Relaxed surfaces of PdTe (P63/mmc)

Miller indices refer to the conventional cell with roughly a = 4.2 Å, c = 5.7 Å. A slab's termination, or an adsorbate's site, needn't be the most stable one. Unless it was free, the lattice is the bulk crystal's, which may come from another functional.

A (0001) slab (8 Pd and 8 Te atoms), relaxed in RPBE:
16
Lattice="4.2456 0 0 0 7.3536 0 0 0 25.8883" pbc="T T F"
Te 2.123 1.205 7.271
Pd 0 0.122 8.569
Pd 2.123 3.386 8.778
Te 2.123 6.083 9.711
Te 0 2.507 10.17
Pd 0 7.31 11.42
Pd 2.123 3.811 11.59
Te 0 4.988 12.924
Te 2.123 1.311 12.965
Pd 0 0.135 14.299
Pd 2.123 3.634 14.469
Te 2.123 6.184 15.718
Te 0 2.407 16.177
Pd 0 7.062 17.11
Pd 2.123 3.799 17.319
Te 0 4.882 18.618

A (0001) slab with O2H added as an adsorbate (1 H, 2 O, 16 Pd and 16 Te atoms), relaxed in RPBE with the first 18 atoms held:
35
Lattice="4.2456 7.3536 0 -4.2456 7.3536 0 0 0 25.8883" pbc="T T F"
Te -2.123 8.559 6.021
Te 2.123 8.559 6.021
Pd 0 0.122 7.319
Pd 0 7.476 7.319
Pd -2.123 10.739 7.528
Pd 2.123 10.739 7.528
Te -2.123 6.083 8.461
Te 2.123 6.083 8.461
Te 0 2.507 8.92
Te 0 9.861 8.92
Pd 0 7.31 10.17
Pd 0 14.664 10.17
Pd -2.123 3.811 10.34
Pd 2.123 3.811 10.34
Te 0 4.988 11.674
Te -2.123 8.665 11.715
Te 2.123 8.665 11.715
Te 0 12.341 11.674
Pd 0.02 0.137 13.072
Pd -0.021 7.487 13.071
Pd -2.106 11.004 13.18
Pd 2.128 11.006 13.202
Te 2.119 6.157 14.27
Te -2.133 6.348 14.736
Te -0.028 2.463 14.916
Te -0.007 9.815 14.916
Pd -2.143 3.812 16.038
Pd 2.102 3.855 16.023
Pd 0.118 7.182 15.988
Pd 4.103 7.184 15.99
O 2.106 7.523 17.059
Te -0.023 4.885 17.328
Te -0.016 12.241 17.328
H 2.104 9.321 17.724
O 2.102 8.437 18.173

A (0001) slab with O2H added as an adsorbate (1 H, 2 O, 16 Pd and 16 Te atoms), relaxed in RPBE with the first 18 atoms held:
35
Lattice="4.2456 7.3536 0 -4.2456 7.3536 0 0 0 25.8883" pbc="T T F"
Te -2.123 8.559 6.021
Te 2.123 8.559 6.021
Pd 0 0.122 7.319
Pd 0 7.476 7.319
Pd -2.123 10.739 7.528
Pd 2.123 10.739 7.528
Te -2.123 6.083 8.461
Te 2.123 6.083 8.461
Te 0 2.507 8.92
Te 0 9.861 8.92
Pd 0 7.31 10.17
Pd 0 14.664 10.17
Pd -2.123 3.811 10.34
Pd 2.123 3.811 10.34
Te 0 4.988 11.674
Te -2.123 8.665 11.715
Te 2.123 8.665 11.715
Te 0 12.341 11.674
Pd -0.022 0.14 13.072
Pd 0.02 7.492 13.071
Pd -2.121 11.001 13.202
Pd 2.127 11.001 13.182
Te -2.126 6.158 14.268
Te 2.118 6.313 14.75
Te -0.005 2.447 14.901
Te -0.007 9.801 14.901
Pd -2.13 3.843 16.022
Pd 2.116 3.786 16.037
Pd -4.129 7.169 15.99
Pd -0.128 7.171 15.989
O -2.132 7.531 17.048
Te 0 4.869 17.325
Te -0.014 12.222 17.324
O -2.134 8.505 18.137
H -2.137 7.909 18.912

A (0001) slab with O2H added as an adsorbate (1 H, 2 O, 16 Pd and 16 Te atoms), relaxed in RPBE with the first 18 atoms held:
35
Lattice="4.2456 7.3536 0 -4.2456 7.3536 0 0 0 25.8883" pbc="T T F"
Te -2.123 8.559 6.021
Te 2.123 8.559 6.021
Pd 0 0.122 7.319
Pd 0 7.476 7.319
Pd -2.123 10.739 7.528
Pd 2.123 10.739 7.528
Te -2.123 6.083 8.461
Te 2.123 6.083 8.461
Te 0 2.507 8.92
Te 0 9.861 8.92
Pd 0 7.31 10.17
Pd 0 14.664 10.17
Pd -2.123 3.811 10.34
Pd 2.123 3.811 10.34
Te 0 4.988 11.674
Te -2.123 8.665 11.715
Te 2.123 8.665 11.715
Te 0 12.341 11.674
Pd 0.01 0.123 13.071
Pd 0.033 7.478 13.108
Pd 1.935 3.655 13.18
Pd 2.033 11.05 13.168
Te -2.022 6.158 14.418
Te 2.197 6.127 14.492
Te 0.369 9.689 14.941
Te 0.314 2.273 14.996
Pd 0.145 14.297 15.888
Pd -1.733 3.712 15.999
Pd -1.745 10.999 15.981
Pd 0.334 7.13 16.096
Te 0.392 4.748 17.292
Te 0.331 12.08 17.323
O -0.447 7.838 17.901
O -1.868 8.071 17.933
H -2.16 7.396 18.581
